Relaxed surfaces of Zr7Sc3Mo2N12 (C2/m)

Miller indices refer to the conventional cell with roughly a = 9.1 Å, b = 9.0 Å, c = 7.2 Å, beta = 108.9°. A slab's termination, or an adsorbate's site, needn't be the most stable one. Unless it was free, the lattice is the bulk crystal's, which may come from another functional.

A (001) slab (4 Mo, 24 N, 6 Sc and 14 Zr atoms), relaxed in RPBE with the first 16 atoms held:
48
Lattice="6.4395 0 0 -0.0151 6.4395 0 0 0 26.4477" pbc="T T F"
Zr 1.64 1.576 12.107
Sc 4.86 1.576 12.107
N 0.026 3.186 12.107
N 3.247 3.185 12.095
Zr 1.632 4.796 12.107
Zr 4.852 4.796 12.107
N 0.018 6.407 12.119
N 3.239 6.406 12.107
N 4.837 1.599 14.329
N 1.682 1.592 14.387
Zr 0.008 3.127 14.418
Sc 3.263 3.169 14.415
N 1.638 4.791 14.378
N 4.837 4.754 14.387
Zr 3.298 6.425 14.418
Mo 6.432 0.007 14.475
N 3.216 3.216 7.425
N 3.207 0.006 7.511
N 6.426 3.232 7.511
N 6.413 0.027 7.582
Sc 1.61 4.818 7.621
Zr 1.629 1.623 7.651
Zr 4.805 4.807 7.651
Mo 4.761 1.674 7.852
Mo 3.287 3.145 9.728
Zr 3.264 0.02 9.813
N 1.6 1.57 9.789
Zr 6.412 3.175 9.813
N 1.639 4.79 9.798
N 4.859 4.836 9.789
Sc 0.008 6.416 9.833
N 4.879 1.557 9.926
Zr 1.596 1.528 16.612
Mo 4.916 1.52 16.612
Sc 1.634 4.795 16.598
Zr 4.9 4.84 16.612
N 0.056 3.197 16.663
N 3.265 3.167 16.7
N 0.061 6.363 16.743
N 3.228 6.376 16.663
Zr 0.023 3.139 18.803
Zr 3.261 3.171 18.82
Zr 3.286 6.409 18.803
Sc 0.052 6.372 18.878
N 1.672 1.563 18.975
N 4.883 1.553 18.992
N 1.666 4.763 18.956
N 4.865 4.764 18.975

A (001) slab with CO added as an adsorbate (1 C, 4 Mo, 24 N, 1 O, 6 Sc and 14 Zr atoms), relaxed in RPBE with the first 32 atoms held:
50
Lattice="6.4395 0 0 -0.0151 6.4395 0 0 0 26.4477" pbc="T T F"
N 1.672 1.563 6.222
N 4.883 1.553 6.206
N 1.666 4.763 6.242
N 4.865 4.764 6.222
Sc 0.052 6.372 6.319
Zr 0.023 3.139 6.395
Zr 3.261 3.171 6.378
Zr 3.286 6.409 6.395
N 0.056 3.197 8.535
N 3.265 3.167 8.497
N 0.061 6.363 8.455
N 3.228 6.376 8.535
Zr 1.596 1.528 8.586
Mo 4.916 1.52 8.585
Sc 1.634 4.795 8.599
Zr 4.9 4.84 8.586
Mo 6.432 0.007 10.723
N 1.682 1.592 10.811
Zr 0.008 3.127 10.78
Sc 3.263 3.169 10.783
N 1.638 4.791 10.82
N 4.837 4.754 10.811
Zr 3.298 6.425 10.78
N 4.837 1.599 10.869
Zr 1.64 1.576 13.091
Sc 4.86 1.576 13.091
N 0.026 3.186 13.091
N 3.247 3.185 13.103
Zr 1.632 4.796 13.091
Zr 4.852 4.796 13.091
N 0.018 6.407 13.079
N 3.239 6.406 13.091
N 4.88 1.555 15.266
Zr 3.28 0.052 15.402
N 1.593 1.574 15.42
Zr 6.379 3.159 15.402
N 1.643 4.784 15.374
N 4.854 4.843 15.419
Sc -0.008 6.431 15.395
Mo 3.307 3.125 15.465
Zr 1.641 1.624 17.556
Mo 4.818 1.618 17.555
N 0.045 3.259 17.639
Sc 1.601 4.827 17.574
Zr 4.804 4.795 17.556
N 0.014 6.412 17.599
N 3.165 6.387 17.639
N 3.193 3.239 17.693
C 4.854 1.583 19.547
O 4.878 1.56 20.717

A (001) slab with CO added as an adsorbate (1 C, 4 Mo, 24 N, 1 O, 6 Sc and 14 Zr atoms), relaxed in RPBE with the first 32 atoms held:
50
Lattice="6.4395 0 0 -0.0151 6.4395 0 0 0 26.4477" pbc="T T F"
N 3.216 3.216 6.175
N 3.207 0.006 6.261
N 6.413 0.027 6.332
N 6.426 3.232 6.261
Zr 1.629 1.623 6.401
Sc 1.61 4.818 6.371
Zr 4.805 4.807 6.401
Mo 4.761 1.674 6.602
N 1.6 1.57 8.539
Mo 3.287 3.145 8.478
N 1.639 4.79 8.548
N 4.859 4.836 8.539
Zr 3.264 0.02 8.563
Zr 6.412 3.175 8.563
Sc 0.008 6.416 8.583
N 4.879 1.557 8.676
N 3.247 3.185 10.845
Zr 1.64 1.576 10.857
Sc 4.86 1.576 10.857
N 0.026 3.186 10.857
Zr 1.632 4.796 10.857
Zr 4.852 4.796 10.857
N 0.018 6.407 10.869
N 3.239 6.406 10.857
N 1.682 1.592 13.137
N 4.837 1.599 13.079
N 1.638 4.791 13.128
N 4.837 4.754 13.137
Mo 6.432 0.007 13.225
Zr 0.008 3.127 13.168
Sc 3.263 3.169 13.165
Zr 3.298 6.425 13.168
Zr 1.656 1.495 15.373
Mo 4.87 1.467 15.369
N 0.041 3.17 15.412
Sc 1.646 4.808 15.369
Zr 4.879 4.893 15.376
N 3.205 6.346 15.388
N 3.275 3.169 15.453
N 0.073 6.375 15.502
Zr 0.028 3.135 17.539
Zr 3.266 3.165 17.576
Sc 0.054 6.368 17.641
N 1.645 1.593 17.688
N 4.892 1.559 17.718
N 1.648 4.733 17.681
N 4.899 4.723 17.68
Zr 3.288 6.401 17.662
C 3.268 6.329 20.02
O 3.253 6.284 21.179
